Relaxed structures: AlAs0.25P0.75/AlAs on GaAs(001)

Each layer is strained to the substrate's lattice, and an alloy is one quasirandom cell.

A superlattice of the two layers (Al48As30P18), relaxed in r2SCAN:
96
Lattice="7.9917 0 0 0 7.9917 0 0 0 33.1436" pbc="T T T"
Al 7.946 0.001 0.683
Al 3.999 4.006 0.704
Al 7.988 3.995 0.72
Al 4.04 7.982 0.666
P 2.007 4.002 2.036
P 5.985 4.001 2.039
As 2.006 7.986 2.034
P 5.984 7.986 2.041
Al 2.042 2.04 3.385
Al 5.95 2.001 3.354
Al 2.002 5.954 3.408
Al 5.989 5.99 3.377
P 4.003 2.005 4.737
As 7.985 2.004 4.73
P 4.002 5.987 4.714
P 7.985 5.987 4.709
Al 3.996 7.978 6.044
Al 4.002 4.01 6.053
Al 7.986 4.048 6.085
Al 0 7.94 6.075
P 2.005 4.02 7.384
P 5.987 4.02 7.383
P 2.005 7.968 7.383
P 5.987 7.968 7.381
Al 1.997 1.998 8.666
Al 5.994 2.004 8.657
Al 2.004 5.994 8.745
Al 5.988 5.988 8.736
As 4.002 2.005 10.071
As 7.985 2.005 10.072
P 4.003 5.987 10.064
P 7.985 5.987 10.067
Al 3.999 4.05 11.446
Al 4.037 7.939 11.414
Al 7.949 7.946 11.424
Al 7.989 4.043 11.456
P 2.005 4.022 12.775
P 5.987 4.02 12.777
As 2.004 7.969 12.781
P 5.986 7.968 12.781
Al 2.042 2.043 14.105
Al 5.951 2.002 14.069
Al 5.991 5.99 14.137
Al 2 5.952 14.173
P 4.006 2.007 15.455
As 7.983 2.006 15.454
P 4.005 5.985 15.476
P 7.982 5.985 15.475
Al 3.997 0.002 16.783
Al 4.007 3.995 16.799
Al 7.981 4.033 16.836
Al -0.001 7.954 16.819
As 2.008 4.001 18.223
As 5.984 4.001 18.244
As 2.008 7.987 18.22
As 5.984 7.987 18.223
Al 1.999 1.997 19.637
Al 5.993 1.993 19.644
Al 2.008 5.994 19.647
Al 5.984 5.998 19.654
As 0.002 1.996 21.06
As 3.994 1.996 21.063
As 0.002 5.995 21.059
As 3.994 5.995 21.079
Al 0.001 0 22.482
Al 3.995 0.003 22.489
Al 0 3.996 22.48
Al 3.996 3.992 22.487
As 1.996 0.001 23.904
As 5.996 0.001 23.904
As 1.996 3.995 23.904
As 5.996 3.995 23.904
Al 1.997 1.997 25.323
Al 5.995 1.997 25.325
Al 1.998 5.994 25.322
Al 5.994 5.994 25.324
As 0.002 1.996 26.742
As 3.994 1.996 26.743
As 0.002 5.995 26.744
As 3.994 5.995 26.744
Al 0.001 0.001 28.165
Al 3.995 0 28.167
Al 0.005 3.994 28.158
Al 3.992 3.995 28.16
As 1.996 0.002 29.589
As 5.995 0.002 29.586
As 1.996 3.994 29.586
As 5.996 3.993 29.566
Al 1.997 1.998 31.015
Al 5.994 2.009 30.998
Al 1.993 5.993 31.004
Al 5.999 5.983 30.988
As 4.004 2.008 32.422
As 7.983 2.008 32.426
As 4.004 5.983 32.403
As 7.983 5.984 32.425
